Relaxed structures: YVOSe2

Hydrostatic pressure was applied to YVOSe2. The atoms and the lattice relaxed at each pressure.

YVOSe2 (C2/m), spin-polarized, relaxed in MS0 (VASP):
{"group": "C2/m", "cell": {"a": 11.652, "b": 3.698, "c": 8.453, "beta": 93.32}, "sites": [["O", "4i", 0.1658, 0.5, 0.4427], ["Se", "4i", 0.0571, 0, 0.7053], ["Se", "4i", 0.1462, 0.5, 0.0525], ["V", "2a", 0, 0, 0], ["V", "2d", 0, 0.5, 0.5], ["Y", "4i", 0.2272, 0, 0.3169]]}

YVOSe2 (C2/m), spin-polarized, relaxed in r2SCAN+D3(BJ) (our DFT code):
{"group": "C2/m", "cell": {"a": 11.54, "b": 3.667, "c": 8.371, "beta": 92.99}, "sites": [["O", "4i", 0.1657, 0.5, 0.4422], ["Se", "4i", 0.0575, 0, 0.7057], ["Se", "4i", 0.147, 0.5, 0.0509], ["V", "2a", 0, 0, 0], ["V", "2d", 0, 0.5, 0.5], ["Y", "4i", 0.228, 0, 0.3151]]}

YVOSe2 (C2/m), spin-polarized, relaxed in HSE06 (our DFT code):
{"group": "C2/m", "cell": {"a": 11.577, "b": 3.691, "c": 8.407, "beta": 93.23}, "sites": [["O", "4i", 0.1649, 0.5, 0.4438], ["Se", "4i", 0.0577, 0, 0.7052], ["Se", "4i", 0.1461, 0.5, 0.052], ["V", "2a", 0, 0, 0], ["V", "2d", 0, 0.5, 0.5], ["Y", "4i", 0.2262, 0, 0.3167]]}

YVOSe2 (C2/m), spin-polarized, relaxed in HISS (our DFT code):
{"group": "C2/m", "cell": {"a": 11.577, "b": 3.691, "c": 8.429, "beta": 93.45}, "sites": [["O", "4i", 0.1646, 0.5, 0.4446], ["Se", "4i", 0.0582, 0, 0.7047], ["Se", "4i", 0.1456, 0.5, 0.0543], ["V", "2a", 0, 0, 0], ["V", "2d", 0, 0.5, 0.5], ["Y", "4i", 0.2259, 0, 0.3176]]}

YVOSe2 (C2/m), at 2.5 GPa, spin-polarized, relaxed in r2SCAN (our DFT code):
{"group": "C2/m", "cell": {"a": 11.514, "b": 3.661, "c": 8.329, "beta": 92.77}, "sites": [["O", "4i", 0.1659, 0.5, 0.4416], ["Se", "4i", 0.0572, 0, 0.7056], ["Se", "4i", 0.1471, 0.5, 0.0494], ["V", "2a", 0, 0, 0], ["V", "2d", 0, 0.5, 0.5], ["Y", "4i", 0.2287, 0, 0.314]]}

YVOSe2 (C2/m), at 2.5 GPa, spin-polarized, relaxed in PBEsol (our DFT code):
{"group": "C2/m", "cell": {"a": 11.343, "b": 3.633, "c": 8.156, "beta": 92.71}, "sites": [["O", "4i", 0.1666, 0.5, 0.439], ["Se", "4i", 0.0552, 0, 0.7064], ["Se", "4i", 0.148, 0.5, 0.0431], ["V", "2a", 0, 0, 0], ["V", "2d", 0, 0.5, 0.5], ["Y", "4i", 0.2305, 0, 0.3109]]}

YVOSe2 (C2/m), at 2.5 GPa, spin-polarized, relaxed in r2SCAN+D3(BJ) (our DFT code):
{"group": "C2/m", "cell": {"a": 11.458, "b": 3.647, "c": 8.263, "beta": 92.49}, "sites": [["O", "4i", 0.1662, 0.5, 0.4407], ["Se", "4i", 0.057, 0, 0.7056], ["Se", "4i", 0.1474, 0.5, 0.0474], ["V", "2a", 0, 0, 0], ["V", "2d", 0, 0.5, 0.5], ["Y", "4i", 0.2296, 0, 0.3124]]}

YVOSe2 (C2/m), at 2.5 GPa, spin-polarized, relaxed in HSE06 (our DFT code):
{"group": "C2/m", "cell": {"a": 11.497, "b": 3.672, "c": 8.272, "beta": 92.46}, "sites": [["O", "4i", 0.1655, 0.5, 0.4417], ["Se", "4i", 0.0571, 0, 0.7048], ["Se", "4i", 0.1467, 0.5, 0.0468], ["V", "2a", 0, 0, 0], ["V", "2d", 0, 0.5, 0.5], ["Y", "4i", 0.2288, 0, 0.3131]]}

YVOSe2 (C2/m), at 2.5 GPa, spin-polarized, relaxed in HISS (our DFT code):
{"group": "C2/m", "cell": {"a": 11.505, "b": 3.676, "c": 8.271, "beta": 92.46}, "sites": [["O", "4i", 0.1654, 0.5, 0.442], ["Se", "4i", 0.0574, 0, 0.7042], ["Se", "4i", 0.1461, 0.5, 0.0477], ["V", "2a", 0, 0, 0], ["V", "2d", 0, 0.5, 0.5], ["Y", "4i", 0.2291, 0, 0.3133]]}

YVOSe2 (C2/m), at 5 GPa, spin-polarized, relaxed in r2SCAN (our DFT code):
{"group": "C2/m", "cell": {"a": 11.435, "b": 3.642, "c": 8.237, "beta": 92.39}, "sites": [["O", "4i", 0.1663, 0.5, 0.4404], ["Se", "4i", 0.0569, 0, 0.7056], ["Se", "4i", 0.1475, 0.5, 0.0467], ["V", "2a", 0, 0, 0], ["V", "2d", 0, 0.5, 0.5], ["Y", "4i", 0.23, 0, 0.3117]]}

YVOSe2 (C2/m), at 5 GPa, spin-polarized, relaxed in PBEsol (our DFT code):
{"group": "C2/m", "cell": {"a": 11.26, "b": 3.612, "c": 8.084, "beta": 92.59}, "sites": [["O", "4i", 0.1666, 0.5, 0.4382], ["Se", "4i", 0.0551, 0, 0.7066], ["Se", "4i", 0.1486, 0.5, 0.0416], ["V", "2a", 0, 0, 0], ["V", "2d", 0, 0.5, 0.5], ["Y", "4i", 0.2313, 0, 0.3089]]}

YVOSe2 (C2/m), at 5 GPa, spin-polarized, relaxed in r2SCAN+D3(BJ) (our DFT code):
{"group": "C2/m", "cell": {"a": 11.38, "b": 3.628, "c": 8.183, "beta": 92.23}, "sites": [["O", "4i", 0.1665, 0.5, 0.4398], ["Se", "4i", 0.0568, 0, 0.7056], ["Se", "4i", 0.1479, 0.5, 0.0453], ["V", "2a", 0, 0, 0], ["V", "2d", 0, 0.5, 0.5], ["Y", "4i", 0.2305, 0, 0.3104]]}

YVOSe2 (C2/m), at 5 GPa, spin-polarized, relaxed in HSE06 (our DFT code):
{"group": "C2/m", "cell": {"a": 11.416, "b": 3.653, "c": 8.184, "beta": 92.12}, "sites": [["O", "4i", 0.1658, 0.5, 0.4404], ["Se", "4i", 0.0569, 0, 0.7047], ["Se", "4i", 0.1471, 0.5, 0.0444], ["V", "2a", 0, 0, 0], ["V", "2d", 0, 0.5, 0.5], ["Y", "4i", 0.23, 0, 0.3109]]}

YVOSe2 (C2/m), at 5 GPa, spin-polarized, relaxed in HISS (our DFT code):
{"group": "C2/m", "cell": {"a": 11.429, "b": 3.658, "c": 8.179, "beta": 92.06}, "sites": [["O", "4i", 0.1658, 0.5, 0.4406], ["Se", "4i", 0.0571, 0, 0.7041], ["Se", "4i", 0.1466, 0.5, 0.0449], ["V", "2a", 0, 0, 0], ["V", "2d", 0, 0.5, 0.5], ["Y", "4i", 0.2303, 0, 0.311]]}

YVOSe2 (C2/m), at 10 GPa, spin-polarized, relaxed in r2SCAN (our DFT code):
{"group": "C2/m", "cell": {"a": 11.287, "b": 3.606, "c": 8.103, "beta": 92.03}, "sites": [["O", "4i", 0.1668, 0.5, 0.4388], ["Se", "4i", 0.0566, 0, 0.7056], ["Se", "4i", 0.1483, 0.5, 0.0434], ["V", "2a", 0, 0, 0], ["V", "2d", 0, 0.5, 0.5], ["Y", "4i", 0.2312, 0, 0.3086]]}

YVOSe2 (C2/m), at 10 GPa, spin-polarized, relaxed in PBEsol (our DFT code):
{"group": "C2/m", "cell": {"a": 11.111, "b": 3.575, "c": 7.974, "beta": 92.55}, "sites": [["O", "4i", 0.1667, 0.5, 0.4371], ["Se", "4i", 0.0552, 0, 0.7069], ["Se", "4i", 0.1495, 0.5, 0.04], ["V", "2a", 0, 0, 0], ["V", "2d", 0, 0.5, 0.5], ["Y", "4i", 0.2322, 0, 0.3059]]}

YVOSe2 (C2/m), at 10 GPa, spin-polarized, relaxed in MS0 (VASP):
{"group": "C2/m", "cell": {"a": 11.31, "b": 3.618, "c": 8.098, "beta": 91.92}, "sites": [["O", "4i", 0.1673, 0.5, 0.4376], ["Se", "4i", 0.0561, 0, 0.7052], ["Se", "4i", 0.1485, 0.5, 0.0406], ["V", "2a", 0, 0, 0], ["V", "2d", 0, 0.5, 0.5], ["Y", "4i", 0.2316, 0, 0.3078]]}

YVOSe2 (C2/m), at 10 GPa, spin-polarized, relaxed in r2SCAN+D3(BJ) (our DFT code):
{"group": "C2/m", "cell": {"a": 11.236, "b": 3.592, "c": 8.061, "beta": 91.96}, "sites": [["O", "4i", 0.167, 0.5, 0.4385], ["Se", "4i", 0.0567, 0, 0.7057], ["Se", "4i", 0.1485, 0.5, 0.0428], ["V", "2a", 0, 0, 0], ["V", "2d", 0, 0.5, 0.5], ["Y", "4i", 0.2315, 0, 0.3077]]}

YVOSe2 (C2/m), at 10 GPa, spin-polarized, relaxed in HSE06 (our DFT code):
{"group": "C2/m", "cell": {"a": 11.268, "b": 3.616, "c": 8.059, "beta": 91.86}, "sites": [["O", "4i", 0.1663, 0.5, 0.439], ["Se", "4i", 0.0569, 0, 0.7049], ["Se", "4i", 0.1479, 0.5, 0.0419], ["V", "2a", 0, 0, 0], ["V", "2d", 0, 0.5, 0.5], ["Y", "4i", 0.231, 0, 0.3081]]}

YVOSe2 (C2/m), at 10 GPa, spin-polarized, relaxed in HISS (our DFT code):
{"group": "C2/m", "cell": {"a": 11.284, "b": 3.624, "c": 8.053, "beta": 91.76}, "sites": [["O", "4i", 0.1663, 0.5, 0.4391], ["Se", "4i", 0.057, 0, 0.7041], ["Se", "4i", 0.1473, 0.5, 0.0422], ["V", "2a", 0, 0, 0], ["V", "2d", 0, 0.5, 0.5], ["Y", "4i", 0.2314, 0, 0.3081]]}
